Relaxed structures from a DFT study of the Mo-terminated A15 Mo3Si(001) / 7 O atoms per nm² / Mo2Si-terminated A15 Mo3Si(001) junction

They can include metastable forms and reference structures, such as a clean host or a free molecule. Learned potentials proposed many of the starting structures, and made any amorphous part.

The stack (Mo81O5Si27), relaxed in r2SCAN under constraints:
113
Lattice="6.9069 0 0 -3.4535 10.3604 0 0 0 35" pbc="T T F"
Mo 1.727 1.727 6.5
Mo -1.727 5.18 6.5
Mo 1.727 8.634 6.5
Si 0 0 7.721
Mo 4.317 0.863 7.721
Mo -0.863 2.59 7.721
Si 3.453 3.453 7.721
Mo 0.863 4.317 7.721
Mo 2.59 6.044 7.721
Si 0 6.907 7.721
Mo -2.59 7.77 7.721
Mo -0.863 9.497 7.721
Mo 1.727 1.727 8.942
Mo -1.727 5.18 8.942
Mo 1.727 8.634 8.942
Si 3.453 0 10.163
Mo 6.044 0.863 10.163
Mo 4.317 2.59 10.163
Si 0 3.453 10.163
Mo 2.59 4.317 10.163
Mo 0.863 6.044 10.163
Si 3.453 6.907 10.163
Mo -0.863 7.77 10.163
Mo -2.59 9.497 10.163
Mo 1.73 1.723 11.432
Mo -1.727 5.19 11.428
Mo 1.718 8.628 11.443
Mo -0.849 2.595 12.533
Mo 4.323 0.873 12.556
Si 3.438 3.479 12.586
Mo 0.863 4.349 12.59
Mo 2.591 6.074 12.621
Mo -2.583 7.749 12.649
Mo -0.863 9.476 12.589
Si -3.435 10.314 12.57
Si 0.002 6.914 12.661
Mo 1.686 1.695 13.863
Mo -1.715 5.195 13.898
Mo 1.727 8.621 13.936
Mo 6.037 0.791 14.881
Mo 4.369 2.604 14.876
Si -0.001 3.502 14.892
Si -0.022 10.282 14.864
Mo 2.608 4.416 15.004
Mo 0.849 6.041 15.152
Si 3.431 6.886 15.185
Mo -0.875 7.786 15.168
Mo -2.652 9.424 15.171
O 2.913 2.852 16.374
Mo -1.756 5.356 16.385
O 3.211 0.315 16.53
O 5.203 1.628 16.508
O 0.305 3.026 16.54
Mo 1.775 8.499 16.512
Mo 1.479 1.352 16.552
O 4.846 3.735 17.606
Mo 2.538 5.97 17.823
Si -0.007 6.852 17.768
Mo 4.322 7.628 17.803
Mo -0.931 9.31 17.9
Si 3.456 10.104 17.943
Si 3.23 3.321 18.024
Mo 0.815 4.413 17.97
Mo 4.412 0.667 18.14
Mo -0.717 2.266 18.16
Mo 5.19 5.14 19.101
Mo 1.721 8.502 19.088
Mo 1.779 1.552 19.185
Si 3.466 6.788 20.309
Si 0.045 3.354 20.412
Mo 2.629 4.213 20.384
Mo 0.876 5.945 20.39
Mo -0.842 7.631 20.357
Mo -2.558 9.345 20.385
Si 0.029 10.189 20.41
Mo 6.1 0.703 20.48
Mo 4.356 2.436 20.461
Mo 1.775 1.603 21.595
Mo 5.208 5.066 21.554
Mo 1.762 8.492 21.568
Mo 4.343 0.73 22.837
Mo -0.82 2.46 22.842
Mo 0.888 4.193 22.82
Mo 2.63 5.921 22.814
Si 0.031 6.778 22.846
Mo 4.343 7.628 22.816
Mo -0.828 9.359 22.822
Si 3.486 3.34 22.857
Si 3.494 10.216 22.873
Mo 1.76 1.597 24.053
Mo 5.213 5.05 24.053
Mo 1.76 8.504 24.053
Mo 6.076 0.733 25.274
Mo 4.35 2.46 25.274
Si 0.033 3.323 25.274
Mo 2.623 4.187 25.274
Mo 0.896 5.913 25.274
Si 3.486 6.777 25.274
Mo -0.831 7.64 25.274
Mo -2.557 9.367 25.274
Si 0.033 10.23 25.274
Mo 1.76 1.597 26.495
Mo 5.213 5.05 26.495
Mo 1.76 8.504 26.495
Mo 4.35 0.733 27.716
Mo 6.076 2.46 27.716
Si 3.486 3.323 27.716
Mo 0.896 4.187 27.716
Mo 2.623 5.913 27.716
Si 0.033 6.777 27.716
Mo 4.35 7.64 27.716
Mo -0.831 9.367 27.716
Si 3.486 10.23 27.716

The stack (Mo81O5Si27), relaxed in r2SCAN under constraints:
113
Lattice="6.9069 0 0 -3.4535 10.3604 0 0 0 35" pbc="T T F"
Mo 1.727 1.727 6.5
Mo -1.727 5.18 6.5
Mo 1.727 8.634 6.5
Si 0 0 7.721
Mo 4.317 0.863 7.721
Mo -0.863 2.59 7.721
Si 3.453 3.453 7.721
Mo 0.863 4.317 7.721
Mo 2.59 6.044 7.721
Si 0 6.907 7.721
Mo -2.59 7.77 7.721
Mo -0.863 9.497 7.721
Mo 1.727 1.727 8.942
Mo -1.727 5.18 8.942
Mo 1.727 8.634 8.942
Si 3.453 0 10.163
Mo 6.044 0.863 10.163
Mo 4.317 2.59 10.163
Si 0 3.453 10.163
Mo 2.59 4.317 10.163
Mo 0.863 6.044 10.163
Si 3.453 6.907 10.163
Mo -0.863 7.77 10.163
Mo -2.59 9.497 10.163
Mo 1.743 1.735 11.446
Mo 5.179 5.161 11.403
Mo 1.726 8.649 11.434
Mo -2.58 7.768 12.507
Si 0 0.049 12.574
Mo 6.039 2.584 12.649
Si 3.455 3.437 12.633
Mo 0.853 4.292 12.599
Mo 2.579 6.03 12.585
Si 0.016 6.885 12.599
Mo -0.881 9.51 12.566
Mo 4.314 0.86 12.697
Mo 5.15 5.129 13.834
Mo 1.764 1.726 13.941
Mo 1.804 8.733 13.86
Si 3.478 6.878 14.815
Mo -1.045 7.71 14.868
Mo -2.661 9.534 14.898
Mo 0.868 5.879 15.002
Si 0.08 3.442 15.14
Mo 2.606 4.267 15.064
Si 3.541 0.319 15.235
Mo 4.429 2.686 15.236
Mo 6.139 0.985 15.294
O 0.461 9.001 15.402
O 2.351 7.038 16.107
Mo -1.563 5.149 16.342
Mo 1.79 1.872 16.522
O -0.237 6.778 16.52
O -1.712 8.797 16.501
Mo 1.964 9.035 16.816
O 4.42 6.462 17.491
Si 3.493 3.648 17.713
Mo 4.376 1.157 17.848
Mo -0.787 2.837 17.793
Mo 0.988 4.516 17.85
Si 0.048 0.376 17.932
Mo -0.805 9.818 18.079
Mo 2.529 6.397 18.158
Si 0.137 7.227 18.187
Mo -2.672 8.286 18.241
Mo 1.801 2.035 19.096
Mo -1.707 5.385 19.069
Mo 1.724 9.011 19.243
Mo 4.366 2.921 20.339
Si 0.038 3.76 20.327
Si 3.474 0.362 20.433
Mo 6.075 1.194 20.397
Mo 2.622 4.592 20.398
Mo 0.875 6.327 20.472
Si 3.463 7.198 20.504
Mo -0.835 8.088 20.486
Mo -2.568 9.847 20.478
Mo 1.752 2.065 21.582
Mo -1.696 5.467 21.575
Mo 1.744 8.969 21.654
Mo 4.338 1.19 22.848
Mo -0.839 2.912 22.835
Si 0.028 0.334 22.892
Si 3.483 3.77 22.857
Mo 0.878 4.615 22.854
Mo 2.611 6.348 22.859
Si 0.012 7.217 22.9
Mo -2.569 8.091 22.874
Mo -0.831 9.829 22.871
Mo 1.75 2.045 24.082
Mo -1.703 5.499 24.082
Mo 1.75 8.952 24.082
Si 3.477 0.318 25.303
Mo 6.067 1.182 25.303
Mo 4.34 2.908 25.303
Si 0.024 3.772 25.303
Mo 2.614 4.635 25.303
Mo 0.887 6.362 25.303
Si 3.477 7.225 25.303
Mo -0.84 8.089 25.303
Mo -2.567 9.815 25.303
Mo 1.75 2.045 26.524
Mo -1.703 5.499 26.524
Mo 1.75 8.952 26.524
Si 0.024 0.318 27.745
Mo 4.34 1.182 27.745
Mo -0.84 2.908 27.745
Si 3.477 3.772 27.745
Mo 0.887 4.635 27.745
Mo 2.614 6.362 27.745
Si 0.024 7.225 27.745
Mo -2.567 8.089 27.745
Mo -0.84 9.815 27.745

The stack (Mo81O5Si27), relaxed in r2SCAN under constraints:
113
Lattice="6.9069 0 0 -3.4535 10.3604 0 0 0 35" pbc="T T F"
Mo 1.727 1.727 6.5
Mo -1.727 5.18 6.5
Mo 1.727 8.634 6.5
Si 0 0 7.721
Mo 4.317 0.863 7.721
Mo -0.863 2.59 7.721
Si 3.453 3.453 7.721
Mo 0.863 4.317 7.721
Mo 2.59 6.044 7.721
Si 0 6.907 7.721
Mo -2.59 7.77 7.721
Mo -0.863 9.497 7.721
Mo 1.727 1.727 8.942
Mo -1.727 5.18 8.942
Mo 1.727 8.634 8.942
Si 3.453 0 10.163
Mo 6.044 0.863 10.163
Mo 4.317 2.59 10.163
Si 0 3.453 10.163
Mo 2.59 4.317 10.163
Mo 0.863 6.044 10.163
Si 3.453 6.907 10.163
Mo -0.863 7.77 10.163
Mo -2.59 9.497 10.163
Mo 1.718 1.721 11.421
Mo 5.163 5.162 11.395
Mo 1.744 8.649 11.452
Si 0.021 6.913 12.507
Mo 4.321 0.865 12.644
Mo 6.036 2.582 12.636
Si 3.431 3.434 12.626
Mo 0.842 4.293 12.6
Mo 2.583 6.029 12.608
Mo 4.308 7.772 12.577
Mo -0.844 9.507 12.593
Si 0.016 0.004 12.657
Mo 5.179 5.119 13.823
Mo 1.713 1.745 13.872
Mo 1.761 8.689 13.956
Mo -0.781 7.783 14.792
Mo 0.732 5.979 14.862
Si 3.389 7.026 14.903
Mo 2.576 4.269 15.017
Si 3.44 0.085 15.076
Mo 4.255 2.559 15.141
Si 0.006 3.396 15.126
Mo -2.543 9.705 15.111
Mo 6.035 0.93 15.19
O -2.465 7.877 15.978
O 3.23 5.903 16.186
Mo 5.1 4.935 16.252
Mo 1.728 1.792 16.439
Mo 1.744 8.965 16.578
O -0.154 8.228 16.724
O 0.919 6.157 16.925
O -1.416 6.46 17.57
Mo 4.233 0.993 17.743
Mo 5.993 2.651 17.707
Mo 0.874 4.242 17.651
Si -0.018 0.202 17.786
Si 3.392 3.522 17.802
Si 0.069 7.149 18.049
Mo 4.129 7.996 18.045
Mo -0.943 9.698 17.977
Mo 2.545 6.225 18.164
Mo 1.677 1.863 19.029
Mo 5.083 5.202 19.095
Mo 1.678 8.885 19.132
Si -0.041 3.593 20.226
Si 3.37 0.183 20.311
Mo 5.982 1.032 20.289
Mo 4.25 2.726 20.267
Mo 2.534 4.459 20.324
Mo -2.672 9.681 20.342
Mo 0.758 6.181 20.366
Si 3.383 7.074 20.44
Mo -0.944 7.938 20.378
Mo 1.648 1.89 21.504
Mo 5.101 5.295 21.52
Mo 1.641 8.813 21.548
Mo 5.97 2.749 22.742
Si 6.837 0.166 22.787
Mo 4.245 1.024 22.754
Si 3.373 3.594 22.773
Mo 0.782 4.457 22.761
Mo 2.519 6.185 22.78
Si -0.076 7.057 22.802
Mo 4.243 7.93 22.786
Mo -0.93 9.666 22.765
Mo 1.651 1.879 23.996
Mo 5.104 5.332 23.996
Mo 1.651 8.786 23.996
Si 3.378 0.152 25.217
Mo 5.968 1.015 25.217
Mo 4.241 2.742 25.217
Si -0.076 3.605 25.217
Mo 2.514 4.469 25.217
Mo 0.788 6.196 25.217
Si 3.378 7.059 25.217
Mo -0.939 7.922 25.217
Mo -2.666 9.649 25.217
Mo 1.651 1.879 26.438
Mo 5.104 5.332 26.438
Mo 1.651 8.786 26.438
Si 6.831 0.152 27.659
Mo 4.241 1.015 27.659
Mo 5.968 2.742 27.659
Si 3.378 3.605 27.659
Mo 0.788 4.469 27.659
Mo 2.514 6.196 27.659
Si -0.076 7.059 27.659
Mo 4.241 7.922 27.659
Mo -0.939 9.649 27.659

The stack (Mo81O5Si27), relaxed in r2SCAN under constraints:
113
Lattice="6.9069 0 0 -3.4535 10.3604 0 0 0 35" pbc="T T F"
Mo 1.727 1.727 6.5
Mo -1.727 5.18 6.5
Mo 1.727 8.634 6.5
Si 0 0 7.721
Mo 4.317 0.863 7.721
Mo -0.863 2.59 7.721
Si 3.453 3.453 7.721
Mo 0.863 4.317 7.721
Mo 2.59 6.044 7.721
Si 0 6.907 7.721
Mo -2.59 7.77 7.721
Mo -0.863 9.497 7.721
Mo 1.727 1.727 8.942
Mo -1.727 5.18 8.942
Mo 1.727 8.634 8.942
Si 3.453 0 10.163
Mo 6.044 0.863 10.163
Mo 4.317 2.59 10.163
Si 0 3.453 10.163
Mo 2.59 4.317 10.163
Mo 0.863 6.044 10.163
Si 3.453 6.907 10.163
Mo -0.863 7.77 10.163
Mo -2.59 9.497 10.163
Mo 1.732 1.714 11.371
Mo 5.166 5.216 11.437
Mo 1.725 8.621 11.448
Mo 6.033 2.558 12.525
Mo 4.324 0.832 12.573
Si 3.439 3.475 12.581
Mo 0.839 4.34 12.579
Mo 2.591 6.068 12.631
Si -3.437 10.319 12.589
Si 0.007 6.92 12.675
Mo -2.588 7.777 12.675
Mo -0.85 9.474 12.657
Mo 1.805 1.617 13.785
Mo 5.152 5.26 13.878
Mo 1.757 8.638 13.941
Si 0.208 3.27 14.788
Mo 6.05 0.831 14.926
Mo 4.279 2.536 14.909
Mo 2.499 4.464 14.949
Si 0.052 10.299 15.123
Mo 0.933 6.235 15.201
Si 3.464 6.972 15.233
Mo -2.571 9.51 15.204
Mo -0.886 7.801 15.25
O -1.169 4.002 15.397
Mo 1.889 1.545 16.254
O 1.057 3.503 16.267
O 5.266 1.875 16.547
O 3.658 3.82 16.486
Mo 1.738 8.746 16.536
Mo 5.095 5.418 16.724
O 0.401 1.528 17.652
Mo -0.81 9.61 17.739
Si -0.013 7.084 17.843
Mo -2.581 7.923 17.804
Mo 2.523 6.279 17.943
Si 3.444 10.255 17.887
Mo 0.777 4.588 18.046
Mo 4.255 1.04 18.087
Si 3.351 3.664 18.185
Mo 5.889 2.879 18.273
Mo 1.78 1.904 19.129
Mo 1.673 8.831 19.104
Mo -1.791 5.443 19.176
Si 3.396 0.197 20.413
Mo 0.805 6.315 20.442
Si 3.401 7.148 20.361
Mo -0.915 7.998 20.363
Mo -2.645 9.719 20.354
Mo 5.987 1.075 20.472
Mo 4.282 2.838 20.515
Si -0.009 3.723 20.489
Mo 2.532 4.574 20.471
Mo 1.69 1.956 21.59
Mo -1.781 5.433 21.621
Mo 1.687 8.869 21.582
Mo -2.642 8.003 22.837
Mo -0.909 9.73 22.838
Si -0.038 0.226 22.874
Mo 4.267 1.085 22.862
Mo -0.904 2.822 22.872
Si 3.402 3.693 22.908
Mo 0.813 4.557 22.874
Mo 2.548 6.296 22.857
Si -0.047 7.154 22.873
Mo 1.682 1.963 24.081
Mo -1.772 5.417 24.081
Mo 1.682 8.87 24.081
Si 3.409 0.236 25.302
Mo 5.999 1.1 25.302
Mo 4.272 2.827 25.302
Si -0.045 3.69 25.302
Mo 2.545 4.553 25.302
Mo 0.818 6.28 25.302
Si 3.409 7.143 25.302
Mo -0.908 8.007 25.302
Mo -2.635 9.733 25.302
Mo 1.682 1.963 26.523
Mo -1.772 5.417 26.523
Mo 1.682 8.87 26.523
Si -0.045 0.236 27.744
Mo 4.272 1.1 27.744
Mo -0.908 2.827 27.744
Si 3.409 3.69 27.744
Mo 0.818 4.553 27.744
Mo 2.545 6.28 27.744
Si -0.045 7.143 27.744
Mo -2.635 8.007 27.744
Mo -0.908 9.733 27.744

The stack (Mo84O5Si28), relaxed in r2SCAN under constraints:
117
Lattice="6.9069 0 0 -3.4535 10.3604 0 0 0 35" pbc="T T F"
Mo 1.727 1.727 6.5
Mo -1.727 5.18 6.5
Mo 1.727 8.634 6.5
Si 0 0 7.721
Mo 4.317 0.863 7.721
Mo -0.863 2.59 7.721
Si 3.453 3.453 7.721
Mo 0.863 4.317 7.721
Mo 2.59 6.044 7.721
Si 0 6.907 7.721
Mo -2.59 7.77 7.721
Mo -0.863 9.497 7.721
Mo 1.727 1.727 8.942
Mo -1.727 5.18 8.942
Mo 1.727 8.634 8.942
Si 3.453 0 10.163
Mo 6.044 0.863 10.163
Mo 4.317 2.59 10.163
Si 0 3.453 10.163
Mo 2.59 4.317 10.163
Mo 0.863 6.044 10.163
Si 3.453 6.907 10.163
Mo -0.863 7.77 10.163
Mo -2.59 9.497 10.163
Mo 1.726 8.643 11.43
Mo 1.738 1.716 11.481
Mo 5.167 5.184 11.469
Mo 6.027 2.569 12.546
Mo 0.885 4.335 12.519
Si -0.013 6.908 12.549
Si 0.011 0.007 12.62
Mo 4.316 0.841 12.607
Si 3.456 3.446 12.604
Mo 2.597 6.057 12.584
Mo 4.304 7.792 12.605
Mo -0.864 9.494 12.613
Mo 1.725 8.648 13.896
Mo 1.763 1.673 13.977
Mo 5.157 5.217 13.959
Si -0.003 3.501 14.687
Mo 0.862 6.069 14.888
Mo -0.88 7.779 14.93
Mo 4.327 2.632 15.006
Mo 2.537 4.261 15.005
Si 3.385 6.843 15.019
Mo -2.613 9.471 15.047
Si 3.502 0.006 15.057
Mo 6.1 0.901 15.059
Mo 1.798 8.66 16.504
Mo 0.876 2.668 16.795
Mo -0.84 4.394 16.842
O 6.436 1.232 17.013
O 2.417 3.9 17.023
O 4.595 3.002 17.115
O -3.076 9.286 17.147
Si -0.059 6.885 17.156
Mo 4.335 7.339 17.322
Mo 4.468 0.972 17.404
Mo 2.251 5.813 17.383
Mo -0.827 9.497 17.401
O 2.3 1.177 17.628
Mo 4.407 3.78 19.085
Mo 3.006 9.368 19.107
Si 0.107 3.28 19.236
Mo -0.723 5.717 19.296
Mo 1.158 7.583 19.258
Mo 1.323 0.945 19.361
Si 3.664 6.46 19.437
Si 0.443 10.035 19.476
Mo -1.479 8.385 20.151
Mo 5.473 1.497 20.26
Mo 1.929 4.862 20.287
Si 3.668 3.17 21.536
Mo 1.084 2.334 21.644
Mo -0.649 4.051 21.646
Si 0.232 6.648 21.588
Mo 2.829 7.524 21.626
Si -3.221 10.088 21.567
Mo 2.795 0.6 21.651
Mo 4.549 5.765 21.679
Mo 1.112 9.229 21.713
Mo 1.961 4.924 22.75
Mo -1.488 8.382 22.713
Mo 5.404 1.467 22.757
Mo 1.086 0.607 24.032
Mo 2.819 2.341 24.036
Mo 4.535 4.049 24.034
Mo -0.63 5.791 24.029
Mo 1.093 7.504 24.035
Mo 2.834 9.247 24.049
Si 0.231 3.201 24.061
Si 3.688 6.661 24.068
Si 0.224 10.108 24.076
Mo 5.412 1.472 25.253
Mo 1.958 4.925 25.253
Mo -1.495 8.378 25.253
Mo 2.822 0.608 26.474
Mo 1.095 2.335 26.474
Si 3.685 3.198 26.474
Mo -0.632 4.062 26.474
Mo 4.548 5.788 26.474
Si 0.232 6.652 26.474
Mo 2.822 7.515 26.474
Mo 1.095 9.242 26.474
Si -3.222 10.105 26.474
Mo 5.412 1.472 27.695
Mo 1.958 4.925 27.695
Mo -1.495 8.378 27.695
Mo 1.095 0.608 28.916
Mo 2.822 2.335 28.916
Si 0.232 3.198 28.916
Mo 4.548 4.062 28.916
Mo -0.632 5.788 28.916
Si 3.685 6.652 28.916
Mo 1.095 7.515 28.916
Mo 2.822 9.242 28.916
Si 0.232 10.105 28.916

One of the parted halves (Mo37O2Si12), relaxed in r2SCAN with the first 24 atoms held:
51
Lattice="6.9069 0 0 -3.4535 10.3604 0 0 0 35" pbc="T T F"
Mo 1.727 1.727 6.5
Mo -1.727 5.18 6.5
Mo 1.727 8.634 6.5
Si 0 0 7.721
Mo 4.317 0.863 7.721
Mo -0.863 2.59 7.721
Si 3.453 3.453 7.721
Mo 0.863 4.317 7.721
Mo 2.59 6.044 7.721
Si 0 6.907 7.721
Mo -2.59 7.77 7.721
Mo -0.863 9.497 7.721
Mo 1.727 1.727 8.942
Mo -1.727 5.18 8.942
Mo 1.727 8.634 8.942
Si 3.453 0 10.163
Mo 6.044 0.863 10.163
Mo 4.317 2.59 10.163
Si 0 3.453 10.163
Mo 2.59 4.317 10.163
Mo 0.863 6.044 10.163
Si 3.453 6.907 10.163
Mo -0.863 7.77 10.163
Mo -2.59 9.497 10.163
Mo 1.73 8.636 11.377
Mo 1.741 1.732 11.492
Mo 5.17 5.176 11.491
Si 0.017 0.018 12.584
Mo 4.336 0.853 12.565
Mo 6.038 2.596 12.566
Mo 0.872 4.315 12.552
Mo 2.58 6.068 12.575
Si -0.022 6.884 12.628
Mo 4.299 7.794 12.565
Mo -0.828 9.48 12.583
Si 3.458 3.45 12.667
Mo 1.724 8.627 13.823
Mo 1.738 1.714 14.001
Mo -1.713 5.213 13.982
Mo 6.032 0.844 14.914
Si 0.021 3.452 14.928
Mo -2.6 9.478 14.902
Si 3.472 0.03 15.021
Mo 4.367 2.557 15.035
Mo 2.56 4.37 14.967
Mo 0.918 6.038 14.965
Si 3.488 6.948 15.019
Mo -0.885 7.868 14.971
Mo 1.676 8.609 16.145
O 3.523 3.482 16.447
O 0.297 7.229 16.536

One of the parted halves (Mo44O3Si15), relaxed in r2SCAN with the first 24 atoms held:
62
Lattice="6.9069 0 0 -3.4535 10.3604 0 0 0 35" pbc="T T F"
Mo 1.741 1.634 24.103
Mo 5.194 5.088 24.103
Mo 1.741 8.541 24.103
Mo 6.058 0.771 25.324
Mo 4.331 2.498 25.324
Si 0.014 3.361 25.324
Mo 2.604 4.225 25.324
Mo 0.878 5.951 25.324
Si 3.468 6.815 25.324
Mo -0.849 7.678 25.324
Mo -2.576 9.405 25.324
Si 0.014 10.268 25.324
Mo 1.741 1.634 26.545
Mo 5.194 5.088 26.545
Mo 1.741 8.541 26.545
Mo 4.331 0.771 27.766
Mo 6.058 2.498 27.766
Si 3.468 3.361 27.766
Mo 0.878 4.225 27.766
Mo 2.604 5.951 27.766
Si 0.014 6.815 27.766
Mo 4.331 7.678 27.766
Mo -0.849 9.405 27.766
Si 3.468 10.268 27.766
O 2.985 0.346 16.457
O 0.019 3.359 16.479
O 3.949 6.383 16.456
Mo 1.639 1.72 16.843
Mo -1.613 5.012 16.842
Mo 4.275 0.851 18.05
Si 3.468 3.364 17.996
Mo 2.659 5.877 18.05
Si 0.093 6.802 18.04
Mo -2.455 7.672 18.046
Mo -0.97 9.417 18.047
Si 3.389 10.285 18.04
Mo 5.992 2.438 18.065
Mo 0.943 4.289 18.066
Mo 1.741 8.544 18.985
Mo 1.707 1.658 19.214
Mo -1.679 5.069 19.213
Si 0.014 3.363 20.405
Si 3.452 6.847 20.389
Si 0.03 10.239 20.389
Mo 6.056 0.778 20.48
Mo 4.309 2.484 20.464
Mo 2.625 4.242 20.464
Mo 0.879 5.947 20.48
Mo -0.865 7.659 20.453
Mo -2.561 9.427 20.453
Mo 1.74 8.542 21.526
Mo 1.737 1.632 21.663
Mo 5.197 5.092 21.663
Mo 4.326 0.764 22.876
Mo 6.065 2.502 22.883
Si 3.467 3.362 22.918
Mo 0.87 4.221 22.883
Mo 2.609 5.959 22.876
Si 0.026 6.833 22.912
Mo 4.323 7.676 22.874
Mo -0.842 9.408 22.874
Si 3.455 10.251 22.912

One of the parted halves (Mo37OSi12), relaxed in r2SCAN with the first 24 atoms held:
50
Lattice="6.9069 0 0 -3.4535 10.3604 0 0 0 35" pbc="T T F"
Mo 1.727 1.727 6.5
Mo -1.727 5.18 6.5
Mo 1.727 8.634 6.5
Si 0 0 7.721
Mo 4.317 0.863 7.721
Mo -0.863 2.59 7.721
Si 3.453 3.453 7.721
Mo 0.863 4.317 7.721
Mo 2.59 6.044 7.721
Si 0 6.907 7.721
Mo -2.59 7.77 7.721
Mo -0.863 9.497 7.721
Mo 1.727 1.727 8.942
Mo -1.727 5.18 8.942
Mo 1.727 8.634 8.942
Si 3.453 0 10.163
Mo 6.044 0.863 10.163
Mo 4.317 2.59 10.163
Si 0 3.453 10.163
Mo 2.59 4.317 10.163
Mo 0.863 6.044 10.163
Si 3.453 6.907 10.163
Mo -0.863 7.77 10.163
Mo -2.59 9.497 10.163
Mo 1.728 8.635 11.378
Mo 1.735 1.724 11.493
Mo 5.176 5.184 11.493
Si 0.023 0.025 12.592
Mo 4.336 0.844 12.575
Mo -0.858 2.601 12.572
Si 3.454 3.451 12.571
Mo 0.866 4.315 12.561
Mo 2.583 6.074 12.59
Si -0.031 6.878 12.64
Mo 4.299 7.792 12.578
Mo -0.831 9.487 12.591
Mo 1.721 8.631 13.823
Mo 1.727 1.721 14.043
Mo -1.71 5.2 14.019
Mo 5.986 0.862 14.912
Mo 4.35 2.598 14.859
Mo 2.598 4.31 14.859
Mo -2.625 9.476 14.91
Si 0.017 3.459 14.985
Mo 0.963 6.021 14.964
Si 3.509 6.922 15.043
Mo -0.868 7.872 14.972
Si 3.441 0.048 15.055
Mo 1.684 8.613 16.132
O 0.313 7.202 16.511

One of the parted halves (Mo44O4Si15), relaxed in r2SCAN with the first 24 atoms held:
63
Lattice="6.9069 0 0 -3.4535 10.3604 0 0 0 35" pbc="T T F"
Mo 1.741 1.634 24.103
Mo 5.194 5.088 24.103
Mo 1.741 8.541 24.103
Mo 6.058 0.771 25.324
Mo 4.331 2.498 25.324
Si 0.014 3.361 25.324
Mo 2.604 4.225 25.324
Mo 0.878 5.951 25.324
Si 3.468 6.815 25.324
Mo -0.849 7.678 25.324
Mo -2.576 9.405 25.324
Si 0.014 10.268 25.324
Mo 1.741 1.634 26.545
Mo 5.194 5.088 26.545
Mo 1.741 8.541 26.545
Mo 4.331 0.771 27.766
Mo 6.058 2.498 27.766
Si 3.468 3.361 27.766
Mo 0.878 4.225 27.766
Mo 2.604 5.951 27.766
Si 0.014 6.815 27.766
Mo 4.331 7.678 27.766
Mo -0.849 9.405 27.766
Si 3.468 10.268 27.766
O 3.963 6.374 16.439
O 3.004 0.356 16.462
O -0.02 3.409 16.491
Mo 1.644 1.718 16.841
Mo -1.564 5.046 16.838
O 1.379 7.378 17.242
Si 3.448 3.36 18.026
Mo 2.65 5.875 17.991
Si -0.007 6.755 17.983
Mo -2.415 7.682 18.048
Si 3.4 10.306 18.032
Mo 4.276 0.866 18.06
Mo 5.988 2.452 18.078
Mo 0.953 4.265 18.094
Mo -1.005 9.483 18.055
Mo 1.784 8.584 18.981
Mo 1.707 1.667 19.22
Mo 5.199 5.034 19.223
Si 0.01 3.362 20.42
Si 3.457 6.84 20.364
Mo -0.852 7.661 20.418
Mo -2.565 9.424 20.45
Si 0.034 10.242 20.393
Mo 6.057 0.779 20.484
Mo 4.31 2.482 20.483
Mo 2.623 4.242 20.476
Mo 0.875 5.953 20.456
Mo 1.749 8.543 21.533
Mo 1.737 1.628 21.666
Mo 5.198 5.097 21.664
Mo 4.33 0.759 22.881
Mo 6.063 2.504 22.886
Si 3.467 3.362 22.923
Mo 0.872 4.224 22.886
Mo 2.606 5.962 22.874
Si 0.027 6.834 22.903
Mo 4.324 7.671 22.862
Mo -0.841 9.404 22.864
Si 3.459 10.25 22.914

One of the parted halves (Mo38O3Si12), relaxed in r2SCAN with the first 24 atoms held:
53
Lattice="6.9069 0 0 -3.4535 10.3604 0 0 0 35" pbc="T T F"
Mo 1.727 1.727 6.5
Mo -1.727 5.18 6.5
Mo 1.727 8.634 6.5
Si 0 0 7.721
Mo 4.317 0.863 7.721
Mo -0.863 2.59 7.721
Si 3.453 3.453 7.721
Mo 0.863 4.317 7.721
Mo 2.59 6.044 7.721
Si 0 6.907 7.721
Mo -2.59 7.77 7.721
Mo -0.863 9.497 7.721
Mo 1.727 1.727 8.942
Mo -1.727 5.18 8.942
Mo 1.727 8.634 8.942
Si 3.453 0 10.163
Mo 6.044 0.863 10.163
Mo 4.317 2.59 10.163
Si 0 3.453 10.163
Mo 2.59 4.317 10.163
Mo 0.863 6.044 10.163
Si 3.453 6.907 10.163
Mo -0.863 7.77 10.163
Mo -2.59 9.497 10.163
Mo 1.732 1.729 11.386
Mo 5.175 5.178 11.387
Mo 1.727 8.634 11.518
Mo 4.32 0.871 12.575
Mo -0.84 2.572 12.596
Si 3.454 3.453 12.641
Mo 0.842 4.335 12.596
Mo 2.589 6.035 12.575
Si 0.016 6.937 12.648
Mo -2.572 7.749 12.604
Mo -0.88 9.517 12.604
Si 3.439 10.329 12.648
Mo 1.76 1.747 13.837
Mo 5.15 5.159 13.838
Mo 1.728 8.633 14.059
Si 3.536 0.016 15.013
Mo 6.104 0.94 15.004
Mo 4.386 2.529 14.987
Mo 2.524 4.376 14.988
Mo 0.806 5.965 15.004
Si 3.373 6.89 15.013
Mo -0.983 7.76 15.006
Mo -2.469 9.505 15.006
Si 0.001 3.452 15.066
Mo 1.842 1.806 16.209
Mo 5.07 5.1 16.21
O 0.491 0.435 16.593
O 3.454 3.451 16.578
O -0.486 6.471 16.593
